Relaxed crystal structures

K3HP2O6F2 (Cc), relaxed in r2SCAN:
{"group": "Cc", "cell": {"a": 7.731, "b": 11.606, "c": 9.504, "beta": 113.34}, "sites": [["K", "4a", 0, 0.1314, 0], ["K", "4a", 0.0964, 0.3641, 0.6946], ["K", "4a", 0.1923, 0.1285, 0.3778], ["H", "4a", 0.0945, 0.5115, 0.9343], ["P", "4a", 0.3011, 0.3815, 0.1197], ["P", "4a", 0.3832, 0.1189, 0.7576], ["O", "4a", 0.0827, 0.402, 0.387], ["O", "4a", 0.1066, 0.4033, 0.9917], ["O", "4a", 0.3038, 0.0124, 0.6667], ["O", "4a", 0.3142, 0.2706, 0.2045], ["O", "4a", 0.375, 0.2301, 0.6771], ["O", "4a", 0.3863, 0.4871, 0.2129], ["F", "4a", 0.2617, 0.1393, 0.8598], ["F", "4a", 0.4286, 0.3585, 0.0208]]}

Cs2PBr5 (I4mm), relaxed in r2SCAN:
{"group": "I4mm", "cell": {"a": 8.012, "c": 9.823}, "sites": [["Cs", "4b", 0, 0.5, 0], ["P", "2a", 0, 0, 0.2327], ["Br", "2a", 0, 0, 0.0024], ["Br", "8c", 0.2291, 0.2291, 0.25]]}

Cs3PSe4 (Pnma), relaxed in r2SCAN:
{"group": "Pnma", "cell": {"a": 10.066, "b": 12.11, "c": 10.032}, "sites": [["Cs", "4c", 0.1568, 0.25, 0.0956], ["Cs", "8d", 0.0351, 0.54, 0.2956], ["P", "4c", 0.2247, 0.25, 0.5219], ["Se", "4c", 0.0213, 0.25, 0.4359], ["Se", "4c", 0.2153, 0.25, 0.7419], ["Se", "8d", 0.1712, 0.5991, 0.9548]]}

LiPH2Se2 (C2/m), relaxed in r2SCAN:
{"group": "C2/m", "cell": {"a": 10.422, "b": 6.992, "c": 6.726, "beta": 109.42}, "sites": [["Li", "4g", 0, 0.2428, 0], ["P", "4i", 0.296, 0, 0.2664], ["H", "8j", 0.1298, 0.3425, 0.6216], ["Se", "4i", 0.0995, 0, 0.3129], ["Se", "4i", 0.3048, 0, 0.9491]]}

NaAlP (C2/m), relaxed in r2SCAN:
{"group": "C2/m", "cell": {"a": 9.658, "b": 3.863, "c": 7.054, "beta": 100.74}, "sites": [["Na", "4i", 0.1238, 0, 0.345], ["Al", "4i", 0.3746, 0, 0.0499], ["P", "4i", 0.1792, 0, 0.7698]]}

Ba2PI (R-3m), relaxed in r2SCAN:
{"group": "R-3m", "cell": {"a": 4.757, "c": 24.987}, "sites": [["Ba", "6c", 0, 0, 0.267], ["P", "3a", 0, 0, 0], ["I", "3b", 0, 0, 0.5]]}

NaAlP (P-3m1), relaxed in r2SCAN:
{"group": "P-3m1", "cell": {"a": 3.873, "c": 11.41}, "sites": [["Al", "2c", 0, 0, 0.1146], ["P", "2d", "1/3", "2/3", 0.1909], ["Na", "2d", "1/3", "2/3", 0.6552]]}
